Relaxed structures: R-3m CaCN2(01-12) on R-3 ZnPdF6(01-12)

4 cells of CaCN2(01-12) on 3 of ZnPdF6(01-12), with [01-1-1] along [01-1-1]; the film is strained by −0.5% and −0.6% in the plane and +0.6% along its normal. The learned potential PET-MAD placed the film on the substrate, for up to three pairs of terminations. DFT then relaxed up to 6 Å on each side of the interface, with the rest of the substrate held and the rest of the film rigid, and the same atoms of each slab alone.

The interface (28 C, 28 Ca, 108 F, 56 N, 18 Pd and 18 Zn atoms), relaxed in r2SCAN+rVV10:
256
Lattice="0 5.3466 0 -14.5931 0 0 0 0 56" pbc="T T F"
F -13.895 2.516 7.239
F -9.03 2.516 7.239
F -4.166 2.516 7.239
F -10.612 0.674 8.382
F -5.747 0.674 8.382
F -0.883 0.674 8.382
F -11.285 3.334 8.394
F -6.421 3.334 8.394
F -1.557 3.334 8.394
Pd -9.742 2.309 8.942
Pd -4.878 2.309 8.942
Pd -0.013 2.309 8.942
Zn -12.092 4.956 9.135
Zn -7.228 4.956 9.135
Zn -2.364 4.956 9.135
F -13.062 1.282 9.468
F -8.198 1.282 9.468
F -3.334 1.282 9.468
F -13.761 3.961 9.479
F -8.896 3.961 9.479
F -4.032 3.961 9.479
F -10.482 2.07 10.755
F -5.618 2.07 10.755
F -0.754 2.07 10.755
F -11.341 4.756 10.927
F -6.476 4.756 10.927
F -1.612 4.756 10.927
F -13.7 0.148 12.041
F -8.836 0.148 12.041
F -3.971 0.148 12.041
F -12.963 2.868 12.068
F -8.098 2.868 12.068
F -3.234 2.868 12.068
Zn -9.741 1.846 12.605
Zn -4.877 1.846 12.605
Zn -0.013 1.846 12.605
Pd -12.157 4.516 12.649
Pd -7.293 4.516 12.649
Pd -2.428 4.516 12.649
F -11.365 0.827 13.197
F -6.501 0.827 13.197
F -1.636 0.827 13.197
F -10.598 3.555 13.213
F -5.733 3.555 13.213
F -0.869 3.555 13.213
F -12.928 4.279 14.386
F -8.064 4.279 14.386
F -3.2 4.279 14.386
F -13.826 1.618 14.478
F -8.961 1.618 14.478
F -4.097 1.618 14.478
F -11.292 2.342 15.651
F -6.428 2.342 15.651
F -1.563 2.342 15.651
F -10.525 5.07 15.667
F -5.66 5.07 15.667
F -0.796 5.07 15.667
Pd -9.729 1.382 16.225
Pd -4.864 1.382 16.225
Pd 0 1.382 16.225
Zn -12.161 4.055 16.225
Zn -7.296 4.055 16.225
Zn -2.432 4.055 16.225
F -13.03 0.421 16.798
F -8.166 0.421 16.798
F -3.301 0.421 16.798
F -13.797 3.04 16.782
F -8.933 3.04 16.782
F -4.069 3.04 16.782
F -10.496 1.145 17.971
F -5.632 1.145 17.971
F -0.767 1.145 17.971
F -11.394 3.83 18.063
F -6.529 3.83 18.063
F -1.665 3.83 18.063
F -13.724 4.555 19.236
F -8.86 4.555 19.236
F -3.995 4.555 19.236
F -12.957 1.936 19.252
F -8.092 1.936 19.252
F -3.228 1.936 19.252
Zn -9.729 0.921 19.809
Zn -4.864 0.921 19.809
Zn 0 0.921 19.809
Pd -12.161 3.594 19.809
Pd -7.296 3.594 19.809
Pd -2.432 3.594 19.809
F -10.598 2.634 20.383
F -5.733 2.634 20.383
F -0.869 2.634 20.383
F -11.365 5.253 20.367
F -6.501 5.253 20.367
F -1.636 5.253 20.367
F -13.826 0.697 21.648
F -8.961 0.697 21.648
F -4.097 0.697 21.648
F -12.928 3.358 21.556
F -8.064 3.358 21.556
F -3.2 3.358 21.556
F -11.292 1.421 22.821
F -6.428 1.421 22.821
F -1.563 1.421 22.821
F -10.525 4.149 22.837
F -5.66 4.149 22.837
F -0.796 4.149 22.837
Pd -9.729 0.456 23.418
Pd -4.872 0.459 23.382
Pd -0.007 0.46 23.375
Zn -12.148 3.132 23.382
Zn -7.308 3.133 23.38
Zn -2.426 3.13 23.417
F -13.8 2.11 23.938
F -8.918 2.107 23.968
F -4.06 2.103 23.958
F -13.054 4.836 23.964
F -8.16 4.84 23.959
F -3.319 4.834 23.966
F -5.706 0.236 25.097
F -0.855 0.218 25.083
F -10.425 0.218 25.193
F -11.383 2.889 25.193
F -6.497 2.873 25.202
F -1.625 2.841 25.258
F -13.009 0.967 26.419
F -8.176 0.988 26.445
F -13.736 3.642 26.398
F -8.858 3.687 26.369
F -4.012 3.712 26.423
F -3.317 0.962 26.562
Zn -0.059 5.344 26.832
Pd -12.184 2.642 26.941
Pd -7.334 2.656 26.92
Zn -4.961 5.329 26.895
Pd -2.421 2.663 27.008
Zn -9.611 5.266 27.35
F -11.347 4.259 27.592
F -6.509 4.292 27.556
F -1.467 4.284 27.638
F -10.68 1.64 27.71
F -5.86 1.598 27.677
F -0.812 1.559 27.814
F -8.167 2.51 28.622
F -12.899 2.429 28.722
F -3.302 2.596 28.692
N -9.298 5.248 29.412
N -5.436 5.192 29.997
N -12.951 0.016 30.142
Ca -11.154 1.567 30.149
C -9.363 4.217 30.108
Ca -0.108 1.621 30.167
N -1.838 0.016 30.321
Ca -7.328 1.274 30.252
C -5.533 4.051 30.417
Ca -3.725 1.414 30.48
C -12.937 4.248 30.616
C -1.865 4.203 30.674
N -9.407 3.228 30.82
N -5.639 2.909 30.864
N -1.888 3.025 31.032
N -12.922 3.104 31.07
N -11.018 1.065 32.659
N -7.505 1.073 32.693
N -0.118 1.069 32.811
N -3.825 1.089 32.9
Ca -9.288 2.681 33.214
C -11.058 5.322 33.222
C -7.481 5.319 33.239
Ca -12.886 2.577 33.324
Ca -5.65 2.626 33.285
Ca -1.95 2.587 33.341
C -3.814 5.296 33.35
C -0.124 5.296 33.302
N -11.099 4.234 33.795
N -7.453 4.22 33.782
N -3.804 4.156 33.804
N -0.131 4.176 33.809
N -12.925 2.296 35.721
N -9.277 2.296 35.721
N -5.628 2.296 35.721
N -1.98 2.296 35.721
C -12.925 1.173 36.221
C -9.277 1.173 36.221
C -5.628 1.173 36.221
C -1.98 1.173 36.221
Ca -11.101 3.846 36.221
Ca -7.452 3.846 36.221
Ca -3.804 3.846 36.221
Ca -0.156 3.846 36.221
N -12.925 0.05 36.721
N -9.277 0.05 36.721
N -5.628 0.05 36.721
N -1.98 0.05 36.721
N -11.101 3.539 38.659
N -7.452 3.539 38.659
N -3.804 3.539 38.659
N -0.156 3.539 38.659
C -11.101 2.415 39.159
C -7.452 2.415 39.159
C -3.804 2.415 39.159
C -0.156 2.415 39.159
Ca -12.925 5.089 39.159
Ca -9.277 5.089 39.159
Ca -5.628 5.089 39.159
Ca -1.98 5.089 39.159
N -11.101 1.292 39.659
N -7.452 1.292 39.659
N -3.804 1.292 39.659
N -0.156 1.292 39.659
N -12.925 4.781 41.597
N -9.277 4.781 41.597
N -5.628 4.781 41.597
N -1.98 4.781 41.597
Ca -11.101 0.984 42.097
Ca -7.452 0.984 42.097
Ca -3.804 0.984 42.097
Ca -0.156 0.984 42.097
C -12.925 3.658 42.097
C -9.277 3.658 42.097
C -5.628 3.658 42.097
C -1.98 3.658 42.097
N -12.925 2.534 42.597
N -9.277 2.534 42.597
N -5.628 2.534 42.597
N -1.98 2.534 42.597
N -11.1 0.646 44.532
N -7.452 0.646 44.532
N -3.804 0.646 44.532
N -0.155 0.646 44.532
C -11.101 4.867 45.015
C -7.452 4.867 45.015
C -3.804 4.867 45.015
C -0.156 4.867 45.015
Ca -12.923 2.189 45.054
Ca -9.275 2.189 45.054
Ca -5.627 2.189 45.054
Ca -1.978 2.189 45.054
N -11.101 3.742 45.496
N -7.453 3.742 45.496
N -3.804 3.742 45.496
N -0.156 3.742 45.496
N -12.922 1.959 47.555
N -9.274 1.959 47.555
N -5.625 1.959 47.555
N -1.977 1.959 47.555
Ca -11.098 3.53 47.893
Ca -7.449 3.53 47.893
Ca -3.801 3.53 47.893
Ca -0.153 3.53 47.893
C -12.922 0.792 47.971
C -9.274 0.792 47.971
C -5.626 0.792 47.971
C -1.978 0.792 47.971
N -12.923 4.989 48.363
N -9.275 4.989 48.363
N -5.627 4.989 48.363
N -1.979 4.989 48.363

The strained slab of R-3m CaCN2(01-12) alone (28 C, 28 Ca and 56 N atoms), relaxed in r2SCAN+rVV10:
112
Lattice="0 5.3466 0 -14.5931 0 0 0 0 32" pbc="T T F"
N -9.229 5.275 6.85
N -12.877 5.275 6.85
N -5.581 5.275 6.85
N -1.932 5.275 6.85
C -12.877 4.12 7.237
C -9.229 4.12 7.237
C -5.581 4.12 7.237
C -1.932 4.12 7.237
Ca -11.053 1.381 7.287
Ca -7.405 1.381 7.287
Ca -3.756 1.381 7.287
Ca -0.108 1.381 7.287
N -12.877 2.947 7.635
N -9.229 2.948 7.635
N -5.581 2.947 7.635
N -1.932 2.947 7.635
N -11.054 1.181 9.678
N -7.406 1.181 9.678
N -3.757 1.181 9.678
N -0.109 1.181 9.679
Ca -12.878 2.731 10.116
Ca -9.23 2.732 10.116
Ca -5.581 2.731 10.116
Ca -1.933 2.731 10.116
C -11.054 0.052 10.158
C -7.406 0.052 10.158
C -3.757 0.052 10.158
C -0.109 0.052 10.158
N -11.054 4.268 10.634
N -7.406 4.268 10.634
N -3.757 4.268 10.634
N -0.109 4.268 10.634
N -12.879 2.386 12.563
N -9.23 2.386 12.563
N -5.582 2.386 12.563
N -1.934 2.386 12.563
C -12.879 1.263 13.062
C -9.23 1.263 13.062
C -5.582 1.263 13.062
C -1.934 1.263 13.062
Ca -11.055 3.936 13.062
Ca -7.406 3.936 13.062
Ca -3.758 3.936 13.062
Ca -0.11 3.936 13.062
N -12.879 0.14 13.562
N -9.23 0.14 13.562
N -5.582 0.14 13.562
N -1.934 0.14 13.562
N -11.055 3.628 15.501
N -7.406 3.628 15.501
N -3.758 3.628 15.501
N -0.11 3.628 15.501
C -11.055 2.505 16
C -7.406 2.505 16
C -3.758 2.505 16
C -0.11 2.505 16
Ca -12.879 5.178 16
Ca -9.23 5.178 16
Ca -5.582 5.178 16
Ca -1.934 5.178 16
N -11.055 1.382 16.5
N -7.406 1.382 16.5
N -3.758 1.382 16.5
N -0.11 1.382 16.5
N -12.879 4.871 18.438
N -9.23 4.871 18.438
N -5.582 4.871 18.438
N -1.934 4.871 18.438
Ca -11.055 1.074 18.938
Ca -7.406 1.074 18.938
Ca -3.758 1.074 18.938
Ca -0.11 1.074 18.938
C -12.879 3.748 18.938
C -9.23 3.748 18.938
C -5.582 3.748 18.938
C -1.934 3.748 18.938
N -12.879 2.624 19.438
N -9.23 2.624 19.438
N -5.582 2.624 19.438
N -1.934 2.624 19.438
N -11.054 0.736 21.373
N -7.406 0.736 21.373
N -3.757 0.736 21.373
N -0.109 0.736 21.373
Ca -12.877 2.279 21.895
Ca -9.229 2.279 21.895
Ca -5.581 2.279 21.895
Ca -1.932 2.279 21.895
C -11.055 4.957 21.856
C -7.406 4.957 21.856
C -3.758 4.957 21.856
C -0.11 4.957 21.856
N -11.055 3.832 22.338
N -7.407 3.832 22.338
N -3.758 3.832 22.338
N -0.11 3.832 22.338
N -12.876 2.049 24.396
N -9.227 2.049 24.396
N -5.579 2.049 24.396
N -1.931 2.049 24.396
Ca -11.051 3.62 24.734
Ca -7.403 3.62 24.734
Ca -3.755 3.62 24.734
Ca -0.107 3.62 24.734
C -12.876 0.882 24.812
C -9.228 0.882 24.812
C -5.58 0.882 24.812
C -1.931 0.882 24.812
N -12.877 5.079 25.204
N -9.229 5.079 25.204
N -5.581 5.079 25.204
N -1.933 5.079 25.204
